Relaxed structures: Im-3m Mo(110) on Pm-3m NbIr3(110)

6 cells of Mo(110) on 2 of NbIr3(110), with [1-1-1] along [1-10]; the film is strained by +0.8% and +0.8% in the plane and −0.6% along its normal. The learned potential PET-MAD placed the film on the substrate, for up to three pairs of terminations. DFT then relaxed up to 6 Å on each side of the interface, with the rest of the substrate held and the rest of the film rigid, and the same atoms of each slab alone.

The interface (Ir30Mo36Nb10), relaxed in r2SCAN+rVV10:
76
Lattice="0 5.4981 0 -7.7755 0 0 0 0 38.4" pbc="T T F"
Nb -7.774 2.751 6.628
Nb -3.886 2.751 6.628
Ir -3.887 5.492 6.642
Ir 0.001 5.492 6.642
Ir -5.832 1.382 7.791
Ir -1.944 1.382 7.791
Ir -5.832 4.11 7.789
Ir -1.944 4.11 7.789
Nb -3.888 0 9.243
Nb 0 0 9.243
Ir -3.889 2.746 9.222
Ir -0.001 2.746 9.222
Ir -5.831 1.375 10.615
Ir -1.944 1.375 10.615
Ir -5.831 4.119 10.617
Ir -1.943 4.119 10.617
Ir -3.888 0 11.993
Ir 0 0 11.993
Nb -3.888 2.749 11.993
Nb 0 2.749 11.993
Ir -5.832 1.375 13.367
Ir -1.944 1.375 13.367
Ir -5.832 4.124 13.367
Ir -1.944 4.124 13.367
Ir -3.888 2.749 14.74
Ir 0 2.749 14.735
Nb -3.888 0 14.791
Nb 0 0 14.786
Ir -5.845 1.388 16.097
Ir -1.926 1.367 16.087
Ir -5.85 4.131 16.087
Ir -1.931 4.111 16.096
Ir -3.888 0 17.439
Ir 0 0 17.474
Nb -3.887 2.75 17.541
Nb 0 2.749 17.681
Ir -5.802 1.207 18.814
Ir -2.001 1.471 18.797
Ir -5.776 4.028 18.797
Ir -1.974 4.292 18.813
Mo -3.903 1.459 20.771
Mo -3.892 4.044 20.775
Mo -6.54 2.429 20.883
Mo -1.256 3.071 20.885
Mo -1.284 0.332 20.964
Mo -6.516 5.168 20.958
Mo -5.201 0.482 23.028
Mo -2.609 2.265 23.049
Mo -5.189 3.237 23.047
Mo -2.598 5.019 23.03
Mo -0.015 1.387 23.122
Mo -0.007 4.114 23.122
Mo -1.314 0.465 25.279
Mo -3.895 1.374 25.256
Mo -6.481 2.283 25.27
Mo -1.317 3.219 25.271
Mo -3.904 4.127 25.257
Mo -6.484 5.037 25.279
Mo -5.195 0.46 27.481
Mo -0.011 1.376 27.481
Mo -2.603 2.293 27.481
Mo -5.195 3.209 27.481
Mo -0.011 4.125 27.481
Mo -2.603 5.042 27.481
Mo -1.306 0.461 29.696
Mo -3.898 1.377 29.696
Mo -6.49 2.294 29.696
Mo -1.306 3.21 29.696
Mo -3.898 4.127 29.696
Mo -6.49 5.043 29.696
Mo -5.193 0.46 31.793
Mo -0.009 1.376 31.793
Mo -2.601 2.292 31.793
Mo -5.193 3.209 31.793
Mo -0.009 4.125 31.793
Mo -2.601 5.041 31.793

The strained slab of Im-3m Mo(110) alone (Mo36), relaxed in r2SCAN+rVV10:
36
Lattice="0 5.4981 0 -7.7755 0 0 0 0 24" pbc="T T F"
Mo -1.306 0.467 6.569
Mo -3.903 1.384 6.568
Mo -6.491 2.299 6.566
Mo -1.306 3.214 6.569
Mo -3.904 4.131 6.568
Mo -6.491 5.047 6.567
Mo -5.207 0.459 8.66
Mo -0.022 1.374 8.66
Mo -2.615 2.292 8.661
Mo -5.205 3.209 8.662
Mo -0.023 4.122 8.661
Mo -2.614 5.042 8.659
Mo -1.313 0.462 10.883
Mo -3.905 1.378 10.884
Mo -6.497 2.295 10.884
Mo -1.314 3.211 10.884
Mo -3.906 4.128 10.882
Mo -6.498 5.044 10.883
Mo -5.203 0.461 13.099
Mo -0.019 1.377 13.099
Mo -2.611 2.294 13.099
Mo -5.203 3.21 13.099
Mo -0.019 4.127 13.099
Mo -2.611 5.043 13.099
Mo -1.314 0.462 15.314
Mo -3.906 1.378 15.314
Mo -6.497 2.295 15.314
Mo -1.314 3.211 15.314
Mo -3.906 4.128 15.314
Mo -6.497 5.044 15.314
Mo -5.201 0.461 17.41
Mo -0.017 1.377 17.41
Mo -2.609 2.293 17.41
Mo -5.201 3.21 17.41
Mo -0.017 4.126 17.41
Mo -2.609 5.042 17.41

The interface (Ir30Mo36Nb10), relaxed in r2SCAN+rVV10:
76
Lattice="0 5.4981 0 -7.7755 0 0 0 0 38.4" pbc="T T F"
Ir -5.83 1.362 6.576
Ir -1.942 1.362 6.576
Ir -5.828 4.139 6.575
Ir -1.94 4.139 6.575
Nb -7.774 0.004 7.732
Nb -3.886 0.004 7.732
Ir -7.773 2.75 7.854
Ir -3.885 2.75 7.854
Ir -5.83 1.368 9.207
Ir -1.943 1.368 9.207
Ir -5.833 4.126 9.208
Ir -1.945 4.126 9.208
Nb -3.887 2.751 10.542
Nb 0.001 2.751 10.542
Ir -3.888 0.001 10.577
Ir 0 0.001 10.577
Ir -5.832 1.375 11.938
Ir -1.944 1.375 11.938
Ir -5.832 4.124 11.938
Ir -1.944 4.124 11.938
Nb -3.888 0 13.313
Nb 0 0 13.313
Ir -3.888 2.749 13.313
Ir 0 2.749 13.313
Ir -5.827 1.376 14.698
Ir -1.942 1.372 14.693
Ir -5.826 4.12 14.698
Ir -1.942 4.125 14.693
Ir -7.774 0.011 16.044
Nb -0.001 2.778 16.028
Ir -3.88 5.487 16.039
Nb -3.882 2.727 16.077
Ir -5.84 1.399 17.458
Ir -1.951 1.386 17.486
Ir -5.821 4.105 17.464
Ir -1.909 4.125 17.484
Nb -3.872 0.113 18.682
Nb -7.761 5.377 18.713
Ir -0.017 2.616 18.807
Ir -3.831 2.866 18.841
Mo -2.2 1.359 20.731
Mo -2.191 4.143 20.739
Mo -4.943 2.143 20.923
Mo -4.905 4.93 20.971
Mo -7.411 0.524 21.127
Mo -7.413 3.316 21.08
Mo -3.518 3.17 23.042
Mo -3.518 0.436 23.058
Mo -0.998 2.326 23.116
Mo -0.989 5.058 23.146
Mo -6.132 1.382 23.194
Mo -6.109 4.124 23.191
Mo -7.442 0.472 25.332
Mo -2.255 1.379 25.325
Mo -4.823 2.282 25.331
Mo -7.439 3.215 25.347
Mo -2.259 4.125 25.324
Mo -4.821 5.026 25.326
Mo -3.542 0.46 27.537
Mo -6.133 1.376 27.537
Mo -0.95 2.292 27.537
Mo -3.542 3.209 27.537
Mo -6.133 4.125 27.537
Mo -0.95 5.041 27.537
Mo -7.428 0.461 29.752
Mo -2.244 1.377 29.752
Mo -4.836 2.293 29.752
Mo -7.428 3.21 29.752
Mo -2.244 4.126 29.752
Mo -4.836 5.042 29.752
Mo -3.54 0.459 31.849
Mo -6.131 1.375 31.849
Mo -0.948 2.292 31.849
Mo -3.54 3.208 31.849
Mo -6.131 4.125 31.849
Mo -0.948 5.041 31.849
